Relaxed structures: I4/mmm In(101) on Fd-3m LaNi2(111)

7 cells of In(101) on 3 of LaNi2(111), with [1-5-1] along [1-21]; the film is strained by +1.9% and +1.2% in the plane and −2.5% along its normal. The learned potential PET-MAD placed the film on the substrate, for up to three pairs of terminations. DFT then relaxed up to 6 Å on each side of the interface, with the rest of the substrate held and the rest of the film rigid, and the same atoms of each slab alone.

The interface (In35La18Ni36), relaxed in r2SCAN+rVV10:
89
Lattice="0 8.9122 0 -7.7181 -4.4561 0 0 0 38.4" pbc="T T F"
La -7.705 -4.446 6.987
La -5.132 0.01 6.987
La -2.559 4.466 6.987
Ni -6.442 -2.217 8.511
Ni -7.705 -0.021 8.514
Ni -2.56 -0.021 8.514
Ni -6.405 2.237 8.512
Ni -3.87 2.239 8.511
Ni -1.26 2.237 8.512
Ni -5.133 4.435 8.514
Ni -3.833 6.693 8.512
Ni -1.297 6.695 8.511
La -5.139 -0.005 10.096
La -7.711 4.451 10.096
La -2.566 4.451 10.096
Ni -7.713 -1.488 10.605
Ni -5.14 2.968 10.605
Ni -2.568 7.424 10.605
La -7.716 1.481 11.11
La -2.571 1.481 11.11
La -5.143 5.937 11.11
Ni -6.432 -0.743 12.673
Ni -3.859 -0.743 12.673
Ni -1.286 -0.743 12.673
Ni -5.145 1.485 12.673
Ni 0 1.485 12.673
Ni -6.432 3.713 12.673
Ni -3.859 3.713 12.673
Ni -1.286 3.713 12.673
Ni -2.573 5.941 12.673
La -4.833 -2.776 14.371
La -2.583 1.114 14.358
La -0.333 6.135 14.367
Ni -7.64 -4.388 14.723
Ni -5.234 0.062 14.722
Ni -2.578 4.346 14.754
La -5.141 2.971 15.194
La -0.019 2.975 15.203
Ni -6.343 -3.606 16.796
Ni -5.385 -1.269 16.808
Ni -6.542 0.833 16.779
Ni -7.483 3.193 16.8
Ni -4.093 0.832 16.86
Ni -1.075 0.831 16.863
Ni -2.585 2.822 16.873
Ni -3.787 4.934 16.882
Ni -1.372 4.926 16.889
La -2.578 7.408 16.949
Ni -4.916 -2.77 18.576
Ni -0.214 6.141 18.556
La -5.034 3.083 18.676
La -0.117 3.064 18.69
Ni -2.587 1.137 18.774
In -4.722 -0.282 19.294
In -0.425 8.626 19.285
La -2.556 5.88 20.335
In -6.03 -3.209 20.833
In -6.862 1.277 20.834
In -2.598 2.725 20.858
In -2.514 -0.032 21.403
In -5.098 3.268 22.327
In -0.049 3.332 22.282
In -4.339 -1.704 23.141
In -0.693 7.143 23.288
In -2.707 4.702 23.708
In -6.741 -3.62 23.807
In -5.829 0.764 23.777
In -2.201 1.568 23.83
In -6.245 -1.674 26.261
In -0.732 0.236 26.261
In -4.04 0.872 26.261
In -7.348 1.509 26.261
In -1.835 3.418 26.261
In -5.142 4.055 26.261
In -2.937 6.601 26.261
In -2.542 -0.401 28.822
In -5.849 0.236 28.822
In -0.336 2.145 28.822
In -3.644 2.782 28.822
In -6.952 3.418 28.822
In -1.439 5.328 28.822
In -4.747 5.965 28.822
In -6.572 -3.577 31.476
In -4.366 -1.031 31.476
In -7.674 -0.395 31.476
In -2.161 1.515 31.476
In -5.469 2.152 31.476
In -3.264 4.698 31.476
In -1.059 7.245 31.476

The strained slab of I4/mmm In(101) alone (In35), relaxed in r2SCAN+rVV10:
35
Lattice="0 8.9122 0 -7.7181 -4.4561 0 0 0 24" pbc="T T F"
In -4.837 -2.654 6.726
In -2.627 -0.11 6.729
In -5.936 0.529 6.726
In -0.426 2.439 6.729
In -3.73 3.078 6.727
In -7.039 3.71 6.727
In -1.525 5.623 6.727
In -6.725 -3.495 9.383
In -4.522 -0.945 9.382
In -2.316 1.603 9.383
In -5.622 2.237 9.381
In -0.11 4.146 9.382
In -3.418 4.787 9.381
In -1.213 7.33 9.384
In -6.377 -1.675 12
In -0.864 0.234 12
In -4.172 0.871 12
In -7.48 1.507 12
In -1.967 3.417 12
In -5.274 4.054 12
In -3.069 6.6 12
In -2.674 -0.402 14.561
In -5.981 0.234 14.561
In -0.469 2.144 14.561
In -3.776 2.781 14.561
In -7.084 3.417 14.561
In -1.571 5.327 14.561
In -4.879 5.964 14.561
In -6.704 -3.579 17.215
In -4.498 -1.032 17.215
In -2.293 1.514 17.215
In -5.601 2.151 17.215
In -0.088 4.06 17.215
In -3.396 4.697 17.215
In -1.191 7.243 17.215

The interface (In35La18Ni36), relaxed in r2SCAN+rVV10:
89
Lattice="0 8.9122 0 -7.7181 -4.4561 0 0 0 38.4" pbc="T T F"
La -7.714 1.48 7.213
La -2.568 1.48 7.213
La -5.141 5.936 7.213
Ni -7.708 -1.478 7.291
Ni -2.563 -1.478 7.291
Ni -5.136 2.978 7.291
Ni -7.713 -3.034 9.046
Ni -3.91 -0.718 9.049
Ni -5.14 1.422 9.046
Ni -6.483 3.738 9.049
Ni -1.337 3.738 9.049
Ni -2.567 5.878 9.046
Ni -6.374 -0.717 9.052
Ni -3.802 3.739 9.052
Ni -1.229 8.195 9.052
La -7.712 1.477 10.505
La -2.566 1.477 10.505
La -5.139 5.933 10.505
Ni -5.141 -0.005 11.139
Ni -7.714 4.452 11.139
Ni -2.568 4.452 11.139
La -7.714 -1.492 11.591
La -5.141 2.964 11.591
La -2.568 7.42 11.591
Ni -6.432 -3.713 13.171
Ni -5.145 -1.485 13.171
Ni -6.432 0.743 13.171
Ni -3.859 0.743 13.171
Ni -1.286 0.743 13.171
Ni -2.573 2.971 13.171
Ni -3.859 5.199 13.171
Ni -1.286 5.199 13.171
Ni 0 7.427 13.171
La -7.684 -1.51 14.735
La -2.607 -1.435 14.735
La -5.219 2.992 14.736
Ni -2.594 1.492 15.251
Ni -5.144 5.935 15.253
Ni -0.011 5.96 15.25
La -2.577 4.459 15.655
La -5.129 0.087 15.965
La -0.074 8.86 16.018
Ni -6.417 -2.24 17.281
Ni -3.915 -2.223 17.318
Ni -7.697 0.001 17.311
Ni -3.827 2.206 17.347
Ni -1.286 2.207 17.325
Ni -5.175 4.507 17.33
Ni -2.591 0.06 17.375
Ni -6.483 2.192 17.383
Ni -1.243 6.659 17.354
La -2.467 4.408 18.745
La -5.549 -0.603 19.336
La -7.385 -3.758 19.414
In -2.484 -1.409 19.553
In -5.154 2.867 19.555
In -2.738 1.398 19.792
In -7.717 1.709 19.804
In -4.518 5.586 21.079
In -0.621 3.434 21.226
In -4.726 1.181 22.296
In -0.683 7.862 22.323
In -2.678 4.478 23.094
In -6.478 -2.199 23.206
In -3.493 -1.409 23.216
In -1.914 1.492 23.268
In -5.644 3.714 23.532
In -7.469 0.889 23.553
In -3.348 -0.997 26.087
In -6.656 -0.361 26.087
In -1.143 1.549 26.087
In -4.451 2.186 26.087
In -2.245 4.732 26.087
In -5.553 5.369 26.087
In -0.04 7.278 26.087
In -7.363 -4.18 28.649
In -5.158 -1.634 28.649
In -2.953 0.913 28.649
In -6.26 1.549 28.649
In -0.747 3.459 28.649
In -4.055 4.096 28.649
In -1.85 6.642 28.649
In -6.982 -2.264 31.303
In -1.47 -0.354 31.303
In -4.777 0.283 31.303
In -2.572 2.829 31.303
In -5.88 3.465 31.303
In -0.367 5.375 31.303
In -3.675 6.012 31.303
